Relaxed surfaces of Pd3Te2 (Cmcm)

Miller indices refer to the conventional cell with roughly a = 3.9 Å, b = 12.8 Å, c = 8.0 Å. A slab's termination, or an adsorbate's site, needn't be the most stable one. Unless it was free, the lattice is the bulk crystal's, which may come from another functional.

A (110) slab with O added as an adsorbate (OPd18Te12), relaxed in RPBE with the first 15 atoms held:
31
Lattice="6.7826 0 0 0 8.0781 0 0 0 25.6347" pbc="T T F"
Te 6.392 4.054 6.16
Te 3.016 1.899 6.673
Pd 4.026 4.396 7.371
Pd 3.978 7.646 7.607
Pd 5.569 1.961 7.705
Pd 6.428 6.08 7.938
Pd 1.315 3.366 8.228
Pd 1.291 0.479 8.448
Te 2.251 5.97 8.634
Te 5.628 0 9.675
Te 5.628 4.039 9.675
Te 2.042 2.02 10.65
Pd 3.038 4.582 10.953
Pd 3.038 7.535 10.953
Pd 4.62 2.02 11.436
Pd 5.64 6.077 11.665
Pd 0.313 0.522 12.193
Pd 0.348 3.47 12.232
Te 1.409 6.099 12.633
Te 4.666 4.058 13.21
Te 4.482 8.069 13.356
Te 1.134 2.034 14.594
Pd 3.888 2.072 15.035
Pd 2.157 7.277 15.039
Pd 6.166 0.236 15.64
Pd 6.178 3.706 15.638
Pd 2.17 4.27 15.794
Pd 4.628 5.946 16.149
O 4.144 3.921 16.376
Te 0.456 6.025 16.738
Te 3.798 0.206 16.97

A (110) slab with O added as an adsorbate (OPd18Te12), relaxed in RPBE with the first 15 atoms held:
31
Lattice="6.7826 0 0 0 8.0781 0 0 0 25.6347" pbc="T T F"
Te 6.392 4.054 6.16
Te 3.016 1.899 6.673
Pd 4.026 4.396 7.371
Pd 3.978 7.646 7.607
Pd 5.569 1.961 7.705
Pd 6.428 6.08 7.938
Pd 1.315 3.366 8.228
Pd 1.291 0.479 8.448
Te 2.251 5.97 8.634
Te 5.628 0 9.675
Te 5.628 4.039 9.675
Te 2.042 2.02 10.65
Pd 3.038 4.582 10.953
Pd 3.038 7.535 10.953
Pd 4.62 2.02 11.436
Pd 5.631 6.092 11.693
Pd 0.328 3.484 12.208
Pd 0.347 0.54 12.33
Te 1.405 6.062 12.657
Te 4.587 4.078 13.209
Te 4.491 0.039 13.351
Te 1.062 2.111 14.576
Pd 2.091 4.646 14.998
Pd 2.103 7.597 14.988
Pd 3.794 2.12 15.055
Pd 6.095 0.33 15.672
Pd 6.06 3.753 15.664
Pd 4.595 6.035 16.133
O 3.994 4.06 16.27
Te 0.448 6.094 16.611
Te 3.779 0.273 17.013

A (110) slab with O added as an adsorbate (OPd18Te12), relaxed in RPBE with the first 15 atoms held:
31
Lattice="6.7826 0 0 0 8.0781 0 0 0 25.6347" pbc="T T F"
Te 6.392 4.054 6.16
Te 3.016 1.899 6.673
Pd 4.026 4.396 7.371
Pd 3.978 7.646 7.607
Pd 5.569 1.961 7.705
Pd 6.428 6.08 7.938
Pd 1.315 3.366 8.228
Pd 1.291 0.479 8.448
Te 2.251 5.97 8.634
Te 5.628 0 9.675
Te 5.628 4.039 9.675
Te 2.042 2.02 10.65
Pd 3.038 4.582 10.953
Pd 3.038 7.535 10.953
Pd 4.62 2.02 11.436
Pd 5.596 6.026 11.661
Pd 0.346 0.515 12.227
Pd 0.285 3.489 12.218
Te 1.364 6.029 12.56
Te 4.558 7.991 13.311
Te 4.517 4.016 13.436
Te 1.067 2.002 14.475
Pd 1.971 7.564 14.83
Pd 1.827 4.667 14.918
Pd 3.706 2.052 15.106
Pd 4.424 6.12 15.206
Pd 6.156 3.381 15.749
Pd 6.119 0.258 15.786
Te 0.421 6.06 16.722
Te 3.704 0.101 16.901
O 5.455 5.04 16.904

A (110) slab with CO added as an adsorbate (COPd18Te12), relaxed in RPBE with the first 15 atoms held:
32
Lattice="6.7826 0 0 0 8.0781 0 0 0 25.6347" pbc="T T F"
Te 6.392 4.054 6.16
Te 3.016 1.899 6.673
Pd 4.026 4.396 7.371
Pd 3.978 7.646 7.607
Pd 5.569 1.961 7.705
Pd 6.428 6.08 7.938
Pd 1.315 3.366 8.228
Pd 1.291 0.479 8.448
Te 2.251 5.97 8.634
Te 5.628 0 9.675
Te 5.628 4.039 9.675
Te 2.042 2.02 10.65
Pd 3.038 4.582 10.953
Pd 3.038 7.535 10.953
Pd 4.62 2.02 11.436
Pd 5.567 6 11.694
Pd 0.353 0.52 12.199
Pd 0.305 3.488 12.194
Te 1.356 6.038 12.53
Te 4.551 8.021 13.282
Te 4.58 4.008 13.633
Te 0.997 2.03 14.487
Pd 1.988 4.573 14.755
Pd 1.975 7.5 14.837
Pd 3.574 1.967 15.132
Pd 4.522 6.052 15.405
Pd 5.996 0.449 15.74
Pd 5.894 3.479 16.061
Te 0.277 6.018 16.397
Te 3.634 8.073 16.947
C 5.97 3.092 17.966
O 6.014 2.878 19.098

A (110) slab with CO added as an adsorbate (COPd18Te12), relaxed in RPBE with the first 15 atoms held:
32
Lattice="6.7826 0 0 0 8.0781 0 0 0 25.6347" pbc="T T F"
Te 6.392 4.054 6.16
Te 3.016 1.899 6.673
Pd 4.026 4.396 7.371
Pd 3.978 7.646 7.607
Pd 5.569 1.961 7.705
Pd 6.428 6.08 7.938
Pd 1.315 3.366 8.228
Pd 1.291 0.479 8.448
Te 2.251 5.97 8.634
Te 5.628 0 9.675
Te 5.628 4.039 9.675
Te 2.042 2.02 10.65
Pd 3.038 4.582 10.953
Pd 3.038 7.535 10.953
Pd 4.62 2.02 11.436
Pd 5.566 5.996 11.702
Pd 0.336 0.513 12.127
Pd 0.295 3.457 12.287
Te 1.359 6.021 12.559
Te 4.588 8.004 13.299
Te 4.492 3.993 13.388
Te 1.158 1.85 14.545
Pd 1.993 4.428 14.788
Pd 2.087 7.31 14.924
Pd 4.615 5.94 15.341
Pd 3.716 2.078 15.53
Pd 6.098 0.318 15.767
Pd 6.139 3.499 15.797
Te 0.36 5.935 16.487
Te 3.743 7.859 16.996
C 4.598 3.186 17.054
O 4.301 3.39 18.17

A (110) slab with H added as an adsorbate (HPd18Te12), relaxed in RPBE with the first 15 atoms held:
31
Lattice="6.7826 0 0 0 8.0781 0 0 0 25.6347" pbc="T T F"
Te 6.392 4.054 6.16
Te 3.016 1.899 6.673
Pd 4.026 4.396 7.371
Pd 3.978 7.646 7.607
Pd 5.569 1.961 7.705
Pd 6.428 6.08 7.938
Pd 1.315 3.366 8.228
Pd 1.291 0.479 8.448
Te 2.251 5.97 8.634
Te 5.628 0 9.675
Te 5.628 4.039 9.675
Te 2.042 2.02 10.65
Pd 3.038 4.582 10.953
Pd 3.038 7.535 10.953
Pd 4.62 2.02 11.436
Pd 5.58 5.984 11.68
Pd 0.328 0.522 12.124
Pd 0.308 3.473 12.267
Te 1.366 6.046 12.563
Te 4.579 7.985 13.262
Te 4.497 4.009 13.48
Te 1.17 1.859 14.479
Pd 2.075 4.476 14.734
Pd 2.016 7.343 14.959
Pd 3.722 1.958 15.258
Pd 4.59 5.975 15.402
Pd 6.214 3.544 15.546
Pd 6.086 0.431 15.875
H 5.344 2.106 16.155
Te 0.298 5.925 16.495
Te 3.68 7.931 17.01
